Relaxed structures: I4/mmm Rb2HgO2(001) on Pm-3m SrTiO3(100)

5 cells of Rb2HgO2(001) on 5 of SrTiO3(100), with [210] along [012]; the film is strained by −4.5% and −4.5% in the plane and +2.9% along its normal. The learned potential PET-MAD placed the film on the substrate, for up to three pairs of terminations. DFT then relaxed up to 6 Å on each side of the interface, with the rest of the substrate held and the rest of the film rigid, and the same atoms of each slab alone.

The interface (15 Hg, 105 O, 30 Rb, 25 Sr and 25 Ti atoms), relaxed in r2SCAN+rVV10:
200
Lattice="3.902 7.804 0 -7.804 3.902 0 0 0 53.76" pbc="T T F"
O -1.954 1.948 6.732
O -5.856 5.85 6.732
O -1.954 5.85 6.732
O 1.948 5.85 6.732
O -1.954 9.752 6.732
Sr -7.8 3.904 6.941
Sr -3.898 3.904 6.941
Sr 0.004 3.904 6.941
Sr -3.898 7.806 6.941
Sr 0.004 7.806 6.941
Ti -1.95 1.952 8.633
Ti -5.852 5.854 8.633
Ti -1.95 5.854 8.633
Ti 1.952 5.854 8.633
Ti -1.95 9.756 8.633
O -0.001 1.949 8.678
O -5.854 3.9 8.677
O -1.952 3.9 8.677
O 1.95 3.9 8.677
O -3.903 5.851 8.678
O -0.001 5.851 8.678
O -1.952 7.802 8.677
O 1.95 7.802 8.677
O -3.903 9.753 8.678
O -0.001 9.753 8.678
O -1.952 1.949 10.644
O -5.854 5.851 10.644
O -1.952 5.851 10.644
O 1.95 5.851 10.644
O -1.952 9.753 10.644
Sr -7.802 3.903 10.686
Sr -3.9 3.903 10.686
Sr 0.002 3.903 10.686
Sr -3.9 7.805 10.686
Sr 0.002 7.805 10.686
O -3.902 1.951 12.579
Ti -1.951 1.951 12.579
O 0 1.951 12.579
O -5.853 3.902 12.579
O -1.951 3.902 12.579
O 1.951 3.902 12.579
Ti -5.853 5.853 12.579
O -3.902 5.853 12.579
Ti -1.951 5.853 12.579
O 0 5.853 12.579
Ti 1.951 5.853 12.579
O -1.951 7.804 12.579
O 1.951 7.804 12.579
O -3.902 9.755 12.579
Ti -1.951 9.755 12.579
Sr 0 0 14.53
O -1.951 1.951 14.53
Sr -3.902 3.902 14.53
Sr 0 3.902 14.53
O -5.853 5.853 14.53
O -1.951 5.853 14.53
O 1.951 5.853 14.53
Sr -3.902 7.804 14.53
Sr 0 7.804 14.53
O -1.951 9.755 14.53
O -3.902 1.951 16.481
Ti -1.951 1.951 16.481
O 0 1.951 16.481
O -5.853 3.902 16.481
O -1.951 3.902 16.481
O 1.951 3.902 16.481
Ti -5.853 5.853 16.481
O -3.902 5.853 16.481
Ti -1.951 5.853 16.481
O 0 5.853 16.481
Ti 1.951 5.853 16.481
O -1.951 7.804 16.481
O 1.951 7.804 16.481
O -3.902 9.755 16.481
Ti -1.951 9.755 16.481
Sr 0 0 18.432
O -1.951 1.951 18.432
Sr -3.902 3.902 18.432
Sr 0 3.902 18.432
O -5.853 5.853 18.432
O -1.951 5.853 18.432
O 1.951 5.853 18.432
Sr -3.902 7.804 18.432
Sr 0 7.804 18.432
O -1.951 9.755 18.432
Ti -5.867 5.861 20.341
Ti -1.962 5.867 20.34
Ti 1.931 5.865 20.342
Ti -1.967 9.772 20.341
O 0.007 1.944 20.39
Ti -1.966 1.964 20.355
O -5.843 3.897 20.366
O -1.942 3.894 20.386
O -3.892 5.847 20.384
O 0.008 5.846 20.365
O -5.842 7.796 20.384
O -1.943 7.799 20.387
O 1.961 7.799 20.39
O -3.895 9.747 20.389
O 0.01 9.747 20.385
O -5.838 5.824 22.335
O -1.919 5.835 22.332
O 1.937 5.84 22.335
O -1.927 9.768 22.333
Sr -0.033 0.029 22.439
O -1.944 1.942 22.37
Sr -3.905 3.91 22.431
Sr -0.025 3.901 22.438
Sr -3.922 7.82 22.394
Sr -0.001 7.835 22.43
Ti -1.984 5.918 24.146
Ti -2.011 9.799 24.149
Ti -1.999 2.001 24.219
Ti -5.873 5.886 24.154
Ti 1.902 5.875 24.155
O -1.927 7.781 24.246
O -3.871 9.71 24.248
O 0.053 1.92 24.288
O -5.812 3.865 24.298
O -1.92 3.869 24.296
O -3.855 5.832 24.258
O 0.029 5.819 24.299
O -5.803 7.764 24.263
O 1.987 7.752 24.292
O 0.035 9.717 24.303
Rb -3.967 7.908 26.992
Rb -4.727 2.541 27.243
Rb 0.681 1.617 27.279
Rb -1.566 4.772 27.26
Rb 1.409 7.168 27.257
O -2.025 2.071 27.755
O 1.141 4.392 27.854
O -4.34 5.229 27.856
O -1.287 7.561 27.856
O -3.609 10.608 27.854
Hg -2.031 2.068 29.727
Hg 1.133 4.406 29.808
Hg -4.36 5.23 29.81
Hg -1.288 7.549 29.808
Hg -3.603 10.613 29.807
O -2.036 2.071 31.694
O 1.094 4.414 31.778
O -4.377 5.201 31.78
O -1.261 7.535 31.779
O -3.595 10.65 31.777
Rb 0.697 1.682 32.271
Rb -4.765 2.462 32.271
Rb -1.644 4.803 32.271
Rb 1.478 7.145 32.271
Rb -3.985 7.925 32.271
Rb -2.035 2.072 34.621
Rb 1.087 4.413 34.621
Rb -4.376 5.193 34.621
Rb -1.254 7.534 34.621
Rb -3.596 10.656 34.621
O 0.696 1.68 35.132
O -4.767 2.46 35.132
O -1.645 4.801 35.132
O 1.476 7.142 35.132
O -3.986 7.923 35.132
Hg 0.695 1.68 37.117
Hg -4.767 2.461 37.117
Hg -1.646 4.802 37.117
Hg 1.476 7.143 37.117
Hg -3.987 7.923 37.117
O 0.697 1.68 39.101
O -4.766 2.461 39.101
O -1.645 4.802 39.101
O 1.477 7.143 39.101
O -3.986 7.923 39.101
Rb -2.034 2.072 39.609
Rb 1.088 4.413 39.609
Rb -4.375 5.194 39.609
Rb -1.254 7.535 39.609
Rb -3.595 10.656 39.609
Rb 0.697 1.681 41.96
Rb -4.766 2.462 41.96
Rb -1.645 4.803 41.96
Rb 1.477 7.144 41.96
Rb -3.986 7.925 41.96
O -2.035 2.07 42.471
O 1.086 4.411 42.471
O -4.377 5.192 42.471
O -1.255 7.533 42.471
O -3.596 10.654 42.471
Hg -2.034 2.072 44.439
Hg 1.088 4.413 44.439
Hg -4.375 5.194 44.439
Hg -1.254 7.535 44.439
Hg -3.595 10.656 44.439
O -2.029 2.072 46.407
O 1.093 4.414 46.407
O -4.37 5.194 46.407
O -1.248 7.535 46.407
O -3.589 10.657 46.407
Rb 0.702 1.684 47.018
Rb -4.761 2.464 47.018
Rb -1.639 4.805 47.018
Rb 1.483 7.147 47.018
Rb -3.98 7.927 47.018

The strained slab of I4/mmm Rb2HgO2(001) alone (15 Hg, 30 O and 30 Rb atoms), relaxed in r2SCAN+rVV10:
75
Lattice="3.902 7.804 0 -7.804 3.902 0 0 0 33.6" pbc="T T F"
Rb 0.702 1.688 6.937
Rb -4.761 2.47 6.937
Rb -1.638 4.811 6.937
Rb 1.481 7.152 6.937
Rb -3.981 7.932 6.938
O -2.029 2.079 7.502
O 1.093 4.42 7.502
O -4.37 5.201 7.502
O -1.248 7.542 7.501
O -3.59 10.664 7.502
Hg -2.034 2.077 9.47
Hg 1.087 4.418 9.47
Hg -4.375 5.198 9.47
Hg -1.254 7.539 9.47
Hg -3.595 10.661 9.47
O -2.039 2.074 11.438
O 1.082 4.415 11.437
O -4.38 5.196 11.437
O -1.259 7.537 11.437
O -3.6 10.658 11.437
Rb 0.694 1.685 11.966
Rb -4.769 2.465 11.966
Rb -1.648 4.806 11.966
Rb 1.474 7.147 11.966
Rb -3.989 7.928 11.966
Rb -2.039 2.074 14.316
Rb 1.083 4.415 14.316
Rb -4.38 5.196 14.316
Rb -1.258 7.537 14.316
Rb -3.599 10.659 14.316
O 0.692 1.682 14.827
O -4.771 2.463 14.827
O -1.649 4.804 14.827
O 1.473 7.145 14.827
O -3.99 7.926 14.827
Hg 0.692 1.683 16.812
Hg -4.771 2.463 16.812
Hg -1.65 4.805 16.812
Hg 1.472 7.146 16.812
Hg -3.991 7.926 16.812
O 0.693 1.683 18.796
O -4.77 2.463 18.796
O -1.648 4.805 18.796
O 1.473 7.146 18.796
O -3.99 7.926 18.796
Rb -2.038 2.075 19.305
Rb 1.084 4.416 19.305
Rb -4.379 5.196 19.305
Rb -1.257 7.538 19.305
Rb -3.599 10.659 19.305
Rb 0.693 1.684 21.655
Rb -4.77 2.465 21.655
Rb -1.649 4.806 21.655
Rb 1.473 7.147 21.655
Rb -3.99 7.927 21.655
O -2.039 2.073 22.166
O 1.082 4.414 22.166
O -4.38 5.194 22.166
O -1.259 7.535 22.166
O -3.6 10.657 22.166
Hg -2.038 2.075 24.134
Hg 1.084 4.416 24.134
Hg -4.379 5.196 24.134
Hg -1.257 7.537 24.134
Hg -3.599 10.659 24.134
O -2.032 2.075 26.102
O 1.089 4.416 26.102
O -4.373 5.197 26.102
O -1.252 7.538 26.102
O -3.593 10.66 26.102
Rb 0.699 1.687 26.713
Rb -4.764 2.467 26.713
Rb -1.643 4.808 26.713
Rb 1.479 7.149 26.713
Rb -3.984 7.93 26.713

The interface (15 Hg, 105 O, 30 Rb, 25 Sr and 25 Ti atoms), relaxed in r2SCAN+rVV10:
200
Lattice="3.902 7.804 0 -7.804 3.902 0 0 0 53.76" pbc="T T F"
O -3.856 1.98 6.879
O 0.046 1.979 6.879
O -5.815 3.937 6.873
O -1.913 3.937 6.873
O -3.856 5.881 6.879
O 0.046 5.881 6.879
O -5.815 7.839 6.873
O -1.913 7.839 6.873
O 1.989 7.839 6.873
O -3.856 9.783 6.879
Ti -2.012 1.904 6.967
Ti -5.914 5.806 6.967
Ti -2.012 5.806 6.967
Ti 1.89 5.806 6.967
Ti -2.012 9.708 6.967
Sr -3.937 3.886 8.707
Sr -0.035 3.886 8.707
Sr -3.937 7.787 8.707
Sr -0.035 7.787 8.707
Sr 3.867 7.787 8.707
O -1.932 1.957 8.807
O -5.834 5.859 8.807
O -1.932 5.859 8.807
O 1.97 5.859 8.807
O -1.932 9.761 8.807
Ti -1.994 1.948 10.775
O -3.88 1.952 10.758
O 0.022 1.952 10.758
O -5.825 3.902 10.758
O -1.923 3.902 10.758
Ti -5.896 5.85 10.775
Ti -1.994 5.85 10.775
Ti 1.908 5.85 10.775
O -3.88 5.854 10.758
O 0.022 5.854 10.758
O -5.825 7.804 10.758
O -1.923 7.804 10.758
O 1.979 7.804 10.758
O -3.88 9.756 10.758
Ti -1.994 9.752 10.775
Sr 0 0 12.697
O -1.951 1.951 12.697
Sr -3.902 3.902 12.697
Sr 0 3.902 12.697
O -5.853 5.853 12.697
O -1.951 5.853 12.697
O 1.951 5.853 12.697
Sr -3.902 7.804 12.697
Sr 0 7.804 12.697
O -1.951 9.755 12.697
O -3.902 1.951 14.648
Ti -1.951 1.951 14.648
O 0 1.951 14.648
O -5.853 3.902 14.648
O -1.951 3.902 14.648
O 1.951 3.902 14.648
Ti -5.853 5.853 14.648
O -3.902 5.853 14.648
Ti -1.951 5.853 14.648
O 0 5.853 14.648
Ti 1.951 5.853 14.648
O -1.951 7.804 14.648
O 1.951 7.804 14.648
O -3.902 9.755 14.648
Ti -1.951 9.755 14.648
Sr 0 0 16.599
O -1.951 1.951 16.599
Sr -3.902 3.902 16.599
Sr 0 3.902 16.599
O -5.853 5.853 16.599
O -1.951 5.853 16.599
O 1.951 5.853 16.599
Sr -3.902 7.804 16.599
Sr 0 7.804 16.599
O -1.951 9.755 16.599
O -3.902 1.951 18.55
Ti -1.951 1.951 18.55
O 0 1.951 18.55
O -5.853 3.902 18.55
O -1.951 3.902 18.55
O 1.951 3.902 18.55
Ti -5.853 5.853 18.55
O -3.902 5.853 18.55
Ti -1.951 5.853 18.55
O 0 5.853 18.55
Ti 1.951 5.853 18.55
O -1.951 7.804 18.55
O 1.951 7.804 18.55
O -3.902 9.755 18.55
Ti -1.951 9.755 18.55
Sr -0.013 0.011 20.443
Sr -3.895 3.915 20.443
Sr -3.912 7.792 20.442
Sr 0.012 7.797 20.442
O -1.941 1.956 20.492
Sr 0 3.901 20.461
O -1.945 5.842 20.492
O 1.94 5.849 20.491
O -5.856 5.862 20.49
O -1.949 9.757 20.49
O -3.9 1.962 22.443
O -5.862 3.904 22.444
O -3.901 5.852 22.436
O -1.942 7.804 22.439
O 1.95 7.803 22.436
O -3.902 9.748 22.44
Ti -1.953 9.759 22.443
O 0.006 1.945 22.458
Ti -1.922 1.965 22.51
O -1.953 3.897 22.465
Ti -1.943 5.825 22.505
Ti 1.921 5.843 22.506
Ti -5.869 5.884 22.511
O -0.004 5.856 22.464
O -5.847 7.809 22.457
Sr -3.968 3.899 24.136
Sr -3.834 7.806 24.132
Sr -0.009 7.871 24.129
Sr -3.906 11.639 24.139
O -1.932 1.919 24.408
O -1.978 5.843 24.408
O -5.825 5.872 24.408
O 1.941 5.875 24.408
O -1.951 9.755 24.39
Sr 0 3.924 24.455
Rb -0.489 1.224 27.169
O -0.005 3.979 27.174
Rb -2.764 4.491 27.177
Rb 0.488 6.746 27.195
Rb -5.048 7.417 27.186
Rb -1.948 9.843 27.25
O -3.113 1.716 27.788
O -5.526 4.783 27.794
O 3.117 6.272 27.79
O -2.278 7.111 27.786
Hg -0.009 3.98 29.192
Hg -3.134 1.674 29.744
Hg -5.487 4.766 29.749
Hg 3.129 6.319 29.747
Hg -2.328 7.126 29.743
O -0.009 3.991 31.153
O -3.131 1.636 31.712
O -5.454 4.774 31.718
O 3.114 6.354 31.715
O -2.368 7.117 31.711
Rb -0.398 1.263 32.147
Rb -2.739 4.385 32.147
Rb 0.383 6.726 32.147
Rb -5.08 7.507 32.147
Rb -1.958 9.848 32.147
Rb -3.13 1.653 34.498
Rb -0.008 3.994 34.498
Rb -5.471 4.775 34.498
Rb 3.113 6.335 34.498
Rb -2.349 7.116 34.498
O -0.399 1.261 35.009
O -2.74 4.383 35.009
O 0.381 6.724 35.009
O -5.081 7.504 35.009
O -1.96 9.846 35.009
Hg -0.4 1.262 36.994
Hg -2.741 4.383 36.994
Hg 0.381 6.725 36.994
Hg -5.082 7.505 36.994
Hg -1.96 9.846 36.994
O -0.398 1.262 38.978
O -2.74 4.383 38.978
O 0.382 6.725 38.978
O -5.081 7.505 38.978
O -1.959 9.846 38.978
Rb -3.129 1.654 39.486
Rb -0.008 3.995 39.486
Rb -5.47 4.775 39.486
Rb 3.114 6.336 39.486
Rb -2.349 7.116 39.486
Rb -0.399 1.263 41.836
Rb -2.74 4.385 41.836
Rb 0.382 6.726 41.836
Rb -5.081 7.506 41.836
Rb -1.959 9.847 41.836
O -3.131 1.651 42.347
O -0.009 3.993 42.347
O -5.472 4.773 42.347
O 3.113 6.334 42.347
O -2.35 7.114 42.347
Hg -3.129 1.654 44.315
Hg -0.007 3.995 44.315
Hg -5.47 4.775 44.315
Hg 3.114 6.336 44.315
Hg -2.349 7.116 44.315
O -3.124 1.654 46.284
O -0.002 3.995 46.284
O -5.465 4.776 46.284
O 3.12 6.336 46.284
O -2.343 7.117 46.284
Rb -0.393 1.265 46.894
Rb -2.734 4.387 46.894
Rb 0.388 6.728 46.894
Rb -5.075 7.509 46.894
Rb -1.954 9.85 46.894
